Relaxed structures: P-3m1 Nd2O2S(0001) on F-43m GaAs(111)B

4 cells of Nd2O2S(0001) on 4 of GaAs(111)B, with [1-210] along [10-1]; the film is strained by +0.9% and +0.9% in the plane and −0.8% along its normal. The learned potential PET-MAD placed the film on the substrate, for up to three pairs of terminations. DFT then relaxed up to 6 Å on each side of the interface, with the rest of the substrate held and the rest of the film rigid, and the same atoms of each slab alone.

The interface (28 As, 28 Ga, 24 Nd, 24 O and 12 S atoms), relaxed in r2SCAN+rVV10:
116
Lattice="7.9899 0 0 -3.9949 6.9194 0 0 0 56" pbc="T T F"
Ga 3.992 2.481 7.203
Ga -2.154 5.673 7.203
Ga 2.153 5.671 7.199
As -0.003 0.291 7.287
As -1.746 3.308 7.285
As 1.741 3.31 7.284
As 0 6.915 7.347
Ga 0.002 0.004 9.768
Ga -1.991 3.454 9.768
Ga 1.993 3.455 9.765
Ga 0.003 6.918 9.842
As 1.993 1.155 10.632
As 6.001 1.155 10.633
As 0.002 4.604 10.632
As 3.996 4.611 10.622
Ga 1.998 1.153 13.069
Ga 5.992 1.153 13.069
Ga 0 4.613 13.069
Ga 3.995 4.613 13.069
As 0 2.307 13.884
As 3.995 2.307 13.884
As -1.998 5.766 13.884
As 1.998 5.766 13.884
Ga 0 2.307 16.331
Ga 3.995 2.307 16.331
Ga -1.998 5.766 16.331
Ga 1.998 5.766 16.331
As 0 0 17.146
As 3.995 0 17.146
As -1.997 3.46 17.146
As 1.997 3.46 17.146
Ga 0 0 19.593
Ga 3.995 0 19.593
Ga -1.997 3.46 19.593
Ga 1.997 3.46 19.593
As 1.998 1.153 20.408
As 5.992 1.153 20.408
As 0 4.613 20.408
As 3.995 4.613 20.408
Ga 1.998 1.153 22.855
Ga 5.992 1.153 22.855
Ga 0 4.613 22.855
Ga 3.995 4.613 22.855
As 3.995 2.298 23.623
As -1.99 5.771 23.622
As 1.988 5.772 23.616
As -0.002 2.308 23.82
Ga 3.987 2.18 26.039
Ga -1.891 5.838 26.039
Ga 1.883 5.834 26.031
Ga -0.025 2.323 26.387
As 2.086 3.519 26.955
As 5.864 3.535 26.98
As 3.989 6.816 26.954
As 3.994 0.002 27.135
Ga 3.957 4.638 28.127
O 3.97 4.631 29.947
O 1.942 1.189 29.978
O 6.011 1.191 29.973
O -0.02 4.583 29.974
Nd 3.976 0.015 30.385
Nd -0.019 0.116 30.523
Nd -1.934 3.426 30.52
Nd 1.89 3.424 30.523
S -0.021 2.322 32.421
S 3.976 2.322 32.382
S -2.017 5.78 32.382
S 1.979 5.781 32.383
Nd 1.988 1.162 34.293
Nd 5.965 1.162 34.293
Nd -0.018 4.638 34.293
Nd 3.977 4.627 34.279
O 3.976 0.015 34.895
O 7.971 0.015 34.895
O 1.979 3.474 34.895
O 5.973 3.474 34.895
O 1.979 1.168 36.648
O 5.974 1.168 36.648
O -0.019 4.628 36.648
O 3.976 4.628 36.648
Nd 3.976 0.015 37.253
Nd 7.971 0.015 37.253
Nd 1.979 3.474 37.253
Nd 5.974 3.474 37.253
S -0.019 2.321 39.148
S 3.976 2.321 39.148
S -2.016 5.781 39.148
S 1.979 5.781 39.148
Nd 1.979 1.168 41.043
Nd 5.973 1.168 41.043
Nd -0.019 4.628 41.043
Nd 3.976 4.628 41.043
O 3.976 0.015 41.648
O 7.971 0.015 41.648
O 1.979 3.474 41.648
O 5.973 3.474 41.648
O 1.979 1.168 43.401
O 5.974 1.168 43.401
O -0.019 4.628 43.401
O 3.976 4.628 43.401
Nd 3.975 0.007 44.062
Nd 7.97 0.007 44.062
Nd 1.978 3.466 44.062
Nd 5.973 3.466 44.062
S -0.022 2.318 46.029
S 3.973 2.318 46.029
S -2.019 5.778 46.029
S 1.976 5.778 46.029
Nd 1.979 1.161 48.012
Nd 5.974 1.161 48.012
Nd -0.019 4.621 48.012
Nd 3.976 4.621 48.012
O 3.977 0.009 48.597
O 7.971 0.009 48.597
O 1.979 3.469 48.597
O 5.974 3.469 48.597

The strained slab of P-3m1 Nd2O2S(0001) alone (24 Nd, 24 O and 12 S atoms), relaxed in r2SCAN+rVV10:
60
Lattice="7.9899 0 0 -3.9949 6.9194 0 0 0 32" pbc="T T F"
O 2.004 1.162 6.75
O 5.999 1.162 6.75
O 0.006 4.622 6.75
O 4.001 4.622 6.75
Nd 0.005 0.009 7.331
Nd 4 0.009 7.331
Nd -1.992 3.469 7.331
Nd 2.003 3.469 7.331
S 0.007 2.316 9.24
S 4.002 2.316 9.24
S -1.991 5.775 9.24
S 2.004 5.775 9.24
Nd 2.005 1.162 11.139
Nd 6 1.162 11.139
Nd 0.008 4.621 11.139
Nd 4.003 4.621 11.139
O 0.007 0.009 11.747
O 4.002 0.009 11.747
O -1.991 3.469 11.747
O 2.004 3.469 11.747
O 2.004 1.162 13.5
O 5.999 1.162 13.5
O 0.007 4.622 13.5
O 4.002 4.622 13.5
Nd 0.007 0.009 14.105
Nd 4.002 0.009 14.105
Nd -1.99 3.469 14.105
Nd 2.005 3.469 14.105
S 0.007 2.315 16
S 4.002 2.315 16
S -1.99 5.775 16
S 2.005 5.775 16
Nd 2.004 1.162 17.895
Nd 5.999 1.162 17.895
Nd 0.007 4.622 17.895
Nd 4.002 4.622 17.895
O 0.007 0.009 18.5
O 4.002 0.009 18.5
O -1.991 3.469 18.5
O 2.004 3.469 18.5
O 2.004 1.162 20.253
O 5.999 1.162 20.253
O 0.007 4.622 20.253
O 4.002 4.622 20.253
Nd 0.006 0.001 20.914
Nd 4.001 0.001 20.914
Nd -1.991 3.461 20.914
Nd 2.004 3.461 20.914
S 0.004 2.312 22.881
S 3.999 2.312 22.881
S -1.994 5.772 22.881
S 2.001 5.772 22.881
Nd 2.005 1.155 24.864
Nd 6 1.155 24.864
Nd 0.007 4.615 24.864
Nd 4.002 4.615 24.864
O 0.007 0.003 25.449
O 4.002 0.003 25.449
O -1.99 3.463 25.449
O 2.005 3.463 25.449

The interface (28 As, 28 Ga, 24 Nd, 24 O and 12 S atoms), relaxed in r2SCAN+rVV10:
116
Lattice="7.9899 0 0 -3.9949 6.9194 0 0 0 57.6" pbc="T T F"
As -2.003 5.761 7.006
Ga -2.003 3.704 8.564
Ga -3.782 6.794 8.572
Ga -0.223 6.79 8.575
As 5.984 1.148 9.093
Ga 1.994 3.463 9.448
As 1.994 1.129 9.712
As -0.03 4.619 9.713
As 4.017 4.624 9.716
Ga 5.992 1.155 11.81
Ga 1.997 1.166 12.134
Ga 0.011 4.606 12.134
Ga 3.985 4.607 12.137
As 0 2.307 12.868
As 3.995 2.307 12.868
As -1.998 5.766 12.868
As 1.998 5.766 12.868
Ga 0 2.307 15.315
Ga 3.995 2.307 15.315
Ga -1.998 5.766 15.315
Ga 1.998 5.766 15.315
As 0 0 16.13
As 3.995 0 16.13
As -1.997 3.46 16.13
As 1.997 3.46 16.13
Ga 0 0 18.576
Ga 3.995 0 18.576
Ga -1.997 3.46 18.576
Ga 1.997 3.46 18.576
As 1.998 1.153 19.392
As 5.992 1.153 19.392
As 0 4.613 19.392
As 3.995 4.613 19.392
Ga 1.998 1.153 21.838
Ga 5.992 1.153 21.838
Ga 0 4.613 21.838
Ga 3.995 4.613 21.838
As 0 2.307 22.654
As 3.995 2.307 22.654
As -1.998 5.766 22.654
As 1.998 5.766 22.654
Ga -0.006 2.284 25.1
Ga 3.987 2.31 25.119
Ga -2.018 5.777 25.101
Ga 2.013 5.779 25.1
As -1.971 3.477 25.918
As 1.957 3.481 25.917
As -0.003 6.886 25.917
As 3.993 6.919 25.899
Ga 3.989 0.545 28.291
Ga 2.475 3.18 28.285
Ga 5.515 3.188 28.292
Ga 3.995 6.916 28.33
As 1.931 1.122 29.394
As 6.053 1.115 29.389
As 3.986 4.681 29.394
O -0.009 2.309 31.825
O -1.996 5.752 31.815
O 1.977 5.751 31.823
O 3.987 2.297 31.878
Nd 1.998 3.445 32.38
Nd 5.978 3.446 32.378
Nd -0.007 6.918 32.378
Nd 3.985 6.91 32.398
S 1.984 1.14 34.29
S 5.989 1.141 34.289
S -0.01 4.604 34.287
S 3.987 4.61 34.29
Nd -0.009 2.298 36.184
Nd 3.986 2.297 36.184
Nd -2.006 5.756 36.184
Nd 1.988 5.756 36.184
O 1.989 3.45 36.79
O 5.984 3.45 36.79
O -0.008 6.909 36.79
O 3.987 6.909 36.79
O -0.008 2.296 38.543
O 3.987 2.296 38.543
O -2.006 5.756 38.543
O 1.989 5.756 38.543
Nd 1.989 3.45 39.148
Nd 5.984 3.45 39.148
Nd -0.008 6.909 39.148
Nd 3.987 6.909 39.148
S 1.989 1.143 41.043
S 5.984 1.143 41.043
S -0.008 4.603 41.043
S 3.987 4.603 41.043
Nd -0.008 2.296 42.938
Nd 3.987 2.296 42.938
Nd -2.006 5.756 42.938
Nd 1.989 5.756 42.938
O 1.989 3.45 43.543
O 5.984 3.45 43.543
O -0.008 6.909 43.543
O 3.987 6.909 43.543
O -0.008 2.296 45.296
O 3.987 2.296 45.296
O -2.006 5.756 45.296
O 1.989 5.756 45.296
Nd 1.982 3.446 45.958
Nd 5.977 3.446 45.958
Nd -0.015 6.906 45.958
Nd 3.98 6.906 45.958
S 1.985 1.144 47.924
S 5.98 1.144 47.924
S -0.012 4.604 47.924
S 3.983 4.604 47.924
Nd -0.014 2.293 49.907
Nd 3.981 2.293 49.907
Nd -2.012 5.753 49.907
Nd 1.983 5.753 49.907
O 1.984 3.446 50.492
O 5.979 3.446 50.492
O -0.013 6.906 50.492
O 3.982 6.906 50.492
